Y2PBr3 (P4/mmm)

Y2PBr3 was derived from Y2PCl3 (P4/mmm; itself a randomly generated crystal) by replacing Cl by Br.

We optimised the atoms and lattice with plane-wave PBEsol in Quantum ESPRESSO, keeping the symmetry. We then ran r2SCAN (Quantum ESPRESSO) on the result. For comparison we relaxed it with the machine-learned potential MACE-MPA-0.

Computing times, on virtual CPUs of a shared server
Method | k-points | One run
PBEsol (Quantum ESPRESSO) | 7×7×7 | 3.3 min on 2 CPUs
r2SCAN (Quantum ESPRESSO) | 7×7×7 | 5.9 min on 2 CPUs
MACE-MPA-0 | n/a | under 1 s on 1 CPU
One run is the wall time to compute the 6-atom cell from scratch, at fixed geometry with those k-points, plus any analysis of its bands, orbitals and charges, which differs between methods.

The density of states is a broadened average over interpolated bands, and can be 20% or more from the value at the Fermi level itself. The orbitals' densities at the program's own Fermi level add up to more than the PBEsol density of states. Two such values in three are over 10% too low, and some by half. The formation energy's elemental references include the Br2 molecule and orthorhombic P.

data_Y2PBr3
_symmetry_space_group_name_H-M 'P4/mmm'
_symmetry_Int_Tables_number 123
_cell_length_a 5.591
_cell_length_b 5.591
_cell_length_c 5.522
_cell_angle_alpha 90
_cell_angle_beta 90
_cell_angle_gamma 90
loop_
_atom_site_label
_atom_site_fract_x
_atom_site_fract_y
_atom_site_fract_z
P1 0.5 0.5 0
Br1 0 0.5 0.5
Br2 0 0 0
Y1 0 0.5 0

Method | Formation energy (eV/atom) | Volume per atom (Å³) | Bulk modulus (GPa) | Density of states within 0.4 eV of E_F (states/eV per atom)
PBEsol | −1.575 | 28.77 | n/a | 0.26
MACE-MPA-0 | −1.602 | 30.46 | 50 | n/a
r2SCAN | n/a | n/a | n/a | 0.22

It has no band gap in PBEsol, and the states at the Fermi level are mainly P p and Y d.

At 0 K, MACE-MPA-0 finds a vibration that is very soft or unstable.